Relaxed surfaces of Cd2V2O7 (C2/m)

Miller indices refer to the conventional cell with roughly a = 7.1 Å, b = 9.1 Å, c = 5.0 Å, beta = 103.1°. A slab's termination, or an adsorbate's site, needn't be the most stable one. Unless it was free, the lattice is the bulk crystal's, which may come from another functional.

A (110) slab with H added as an adsorbate (4 Cd, 1 H, 14 O and 4 V atoms, net moment 1 μB), relaxed in r2SCAN with the first 14 atoms held:
23
Lattice="4.9904 0 0 0.7977 5.6708 0 0 0 24.3407" pbc="T T F"
O 2.348 1.827 5.942
O 4.814 5.174 6.171
Cd 0.867 3.312 6.612
V 3.314 0.852 6.92
O 4.504 1.85 7.662
O 2.26 0.246 8.208
O 1.539 3.597 8.709
V 2.47 4.814 9.448
Cd 5.018 2.188 9.845
O 3.789 4.113 10.24
O 0.74 0.103 10.486
O 3.453 1.411 11.354
O 1.201 3.072 11.601
Cd 4.963 4.997 11.995
V 2.534 2.388 12.399
O 3.455 3.67 13.087
O 2.035 1.389 13.744
O 5.494 5.435 14.178
V 0.794 0.838 14.958
Cd 4.156 3.929 15.105
O 5.207 2.214 15.786
O 2.757 5.375 16.023
H 2.362 5.071 16.845

A (110) slab (4 Cd, 14 O and 4 V atoms), relaxed in HSE06+D4 with the first 14 atoms held:
22
Lattice="4.9904 0 0 0.7977 5.6708 0 0 0 24.3407" pbc="T T F"
O 2.348 1.827 5.942
O 4.814 5.174 6.171
Cd 0.867 3.312 6.612
V 3.314 0.852 6.92
O 4.504 1.85 7.662
O 2.26 0.246 8.208
O 1.539 3.597 8.709
V 2.47 4.814 9.448
Cd 5.018 2.188 9.845
O 3.789 4.113 10.24
O 0.74 0.103 10.486
O 3.453 1.411 11.354
O 1.201 3.072 11.601
Cd 4.963 4.997 11.995
V 2.51 2.361 12.371
O 3.432 3.556 13.118
O 1.904 1.262 13.589
O 5.477 5.328 14.162
V 0.873 0.656 14.881
Cd 4.125 3.862 15.189
O 5.169 1.993 15.623
O 2.639 5.365 15.841

A (110) slab with H added as an adsorbate (4 Cd, 1 H, 14 O and 4 V atoms, net moment 1 μB), relaxed in HSE06+D4 with the first 14 atoms held:
23
Lattice="4.9904 0 0 0.7977 5.6708 0 0 0 24.3407" pbc="T T F"
O 2.348 1.827 5.942
O 4.814 5.174 6.171
Cd 0.867 3.312 6.612
V 3.314 0.852 6.92
O 4.504 1.85 7.662
O 2.26 0.246 8.208
O 1.539 3.597 8.709
V 2.47 4.814 9.448
Cd 5.018 2.188 9.845
O 3.789 4.113 10.24
O 0.74 0.103 10.486
O 3.453 1.411 11.354
O 1.201 3.072 11.601
Cd 4.963 4.997 11.995
V 2.525 2.381 12.375
O 3.444 3.64 13.067
O 2.018 1.384 13.693
O 5.516 5.396 14.163
V 0.79 0.825 14.919
Cd 4.147 3.921 15.072
O 5.185 2.189 15.725
O 2.764 5.384 15.99
H 2.375 5.09 16.814
